Relaxed structures: ScOBr on Mo0.25W0.75Se2

In the stack, the two sheets are strained by up to about 3% to share a cell.

The stack (Br32Mo6O32Sc32Se48W18), relaxed in r2SCAN+rVV10:
168
Lattice="13.2429 0 0 3.5055 17.0508 0 0 0 26.688" pbc="T T F"
Se 3.334 1.896 6.998
Se 6.645 1.896 6.998
Se 9.955 1.896 7
Se 13.265 1.896 6.996
Se 1.71 4.737 6.996
Se 5.022 4.736 6.995
Se 8.331 4.737 6.998
Se 11.643 4.737 6.996
Se 3.399 7.58 6.994
Se 6.71 7.579 7.001
Se 10.02 7.58 6.997
Se 13.33 7.579 7
Se 5.086 10.421 6.995
Se 8.398 10.421 6.998
Se 11.707 10.421 6.997
Se 15.018 10.422 6.996
Se 3.463 13.263 6.999
Se 6.775 13.262 6.995
Se 10.085 13.263 7.002
Se 13.395 13.262 6.996
Se 5.152 16.105 6.994
Se 8.462 16.104 6.997
Se 11.773 16.105 6.997
Se 15.082 16.104 6.997
Mo 6.619 -0.001 8.668
Mo 13.239 -0.001 8.664
W 1.679 2.843 8.662
W 5.001 2.843 8.666
W 8.301 2.843 8.668
W 11.623 2.843 8.666
Mo 3.375 5.681 8.66
W 6.683 5.675 8.668
Mo 9.995 5.682 8.667
W 13.304 5.675 8.666
W 1.755 8.527 8.664
W 5.056 8.526 8.662
W 8.378 8.527 8.668
W 11.677 8.526 8.666
W 3.437 11.359 8.662
Mo 6.749 11.366 8.666
W 10.059 11.359 8.668
Mo 13.371 11.365 8.667
W 5.132 14.209 8.661
W 8.43 14.21 8.667
W 11.753 14.21 8.667
W 15.052 14.21 8.666
W 6.814 17.042 8.662
W 13.435 17.042 8.667
Se 3.33 1.894 10.326
Se 6.644 1.898 10.339
Se 9.956 1.894 10.334
Se 13.269 1.897 10.335
Se 1.714 4.739 10.327
Se 5.019 4.737 10.337
Se 8.332 4.739 10.337
Se 11.643 4.735 10.339
Se 3.399 7.578 10.324
Se 6.708 7.58 10.336
Se 10.021 7.579 10.336
Se 13.332 7.579 10.335
Se 5.083 10.419 10.329
Se 8.397 10.423 10.339
Se 11.708 10.419 10.337
Se 15.022 10.423 10.335
Se 3.467 13.264 10.324
Se 6.771 13.262 10.337
Se 10.085 13.264 10.334
Se 13.396 13.261 10.339
Se 5.152 16.104 10.324
Se 8.46 16.105 10.339
Se 11.774 16.104 10.336
Se 15.084 16.104 10.338
Br 6.931 0.169 13.876
Br 12.113 1.235 13.879
Br 4.064 2.303 13.883
Br 9.244 3.367 13.877
Br 1.183 4.431 13.885
Br 6.374 5.499 13.877
Br 11.557 6.564 13.876
Br 3.5 7.63 13.888
Br 8.684 8.695 13.876
Br 13.866 9.76 13.879
Br 5.816 10.828 13.883
Br 10.997 11.893 13.877
Br 2.936 12.956 13.885
Br 8.127 14.024 13.877
Br 13.309 15.09 13.876
Br 5.253 16.155 13.888
Sc 0.31 0.169 15.855
Sc 5.495 1.236 15.854
Sc 10.68 2.302 15.853
Sc 2.623 3.367 15.855
Sc 7.809 4.432 15.853
Sc 12.992 5.499 15.854
Sc 4.936 6.565 15.854
Sc 10.12 7.63 15.853
Sc 2.063 8.695 15.855
Sc 7.248 9.761 15.854
Sc 12.433 10.827 15.853
Sc 4.375 11.892 15.855
Sc 9.561 12.957 15.853
Sc 14.745 14.024 15.854
Sc 6.688 15.09 15.854
Sc 11.873 16.155 15.853
O 9.524 0.703 16.506
O 1.466 1.769 16.506
O 6.652 2.834 16.506
O 11.836 3.9 16.506
O 3.78 4.965 16.506
O 8.964 6.031 16.506
O 14.15 7.097 16.506
O 6.091 8.163 16.506
O 11.277 9.228 16.506
O 3.219 10.294 16.506
O 8.405 11.359 16.506
O 13.589 12.425 16.506
O 5.532 13.491 16.506
O 10.717 14.556 16.506
O 15.902 15.622 16.506
O 7.844 16.688 16.506
O 6.931 0.17 17.057
O 12.117 1.236 17.057
O 4.058 2.302 17.058
O 9.245 3.367 17.057
O 1.186 4.433 17.058
O 6.372 5.498 17.057
O 11.557 6.565 17.057
O 3.499 7.63 17.058
O 8.683 8.696 17.057
O 13.87 9.761 17.057
O 5.811 10.827 17.058
O 10.997 11.892 17.057
O 2.939 12.959 17.058
O 8.125 14.024 17.057
O 13.309 15.09 17.057
O 5.252 16.155 17.058
Sc 2.902 0.703 17.71
Sc 8.088 1.767 17.71
Sc 13.272 2.834 17.71
Sc 5.216 3.9 17.709
Sc 10.4 4.966 17.71
Sc 2.343 6.03 17.71
Sc 7.527 7.096 17.71
Sc 12.714 8.163 17.71
Sc 4.655 9.229 17.71
Sc 9.841 10.293 17.71
Sc 15.025 11.359 17.71
Sc 6.969 12.426 17.709
Sc 12.153 13.492 17.71
Sc 4.096 14.556 17.71
Sc 9.28 15.622 17.71
Sc 14.466 16.689 17.71
Br 9.523 0.702 19.683
Br 1.466 1.769 19.683
Br 6.651 2.835 19.682
Br 11.837 3.9 19.683
Br 3.779 4.965 19.683
Br 8.965 6.032 19.683
Br 14.149 7.097 19.683
Br 6.092 8.163 19.683
Br 11.276 9.228 19.683
Br 3.219 10.294 19.683
Br 8.404 11.36 19.682
Br 13.59 12.425 19.683
Br 5.532 13.491 19.683
Br 10.717 14.557 19.683
Br 15.902 15.622 19.683
Br 7.845 16.688 19.683
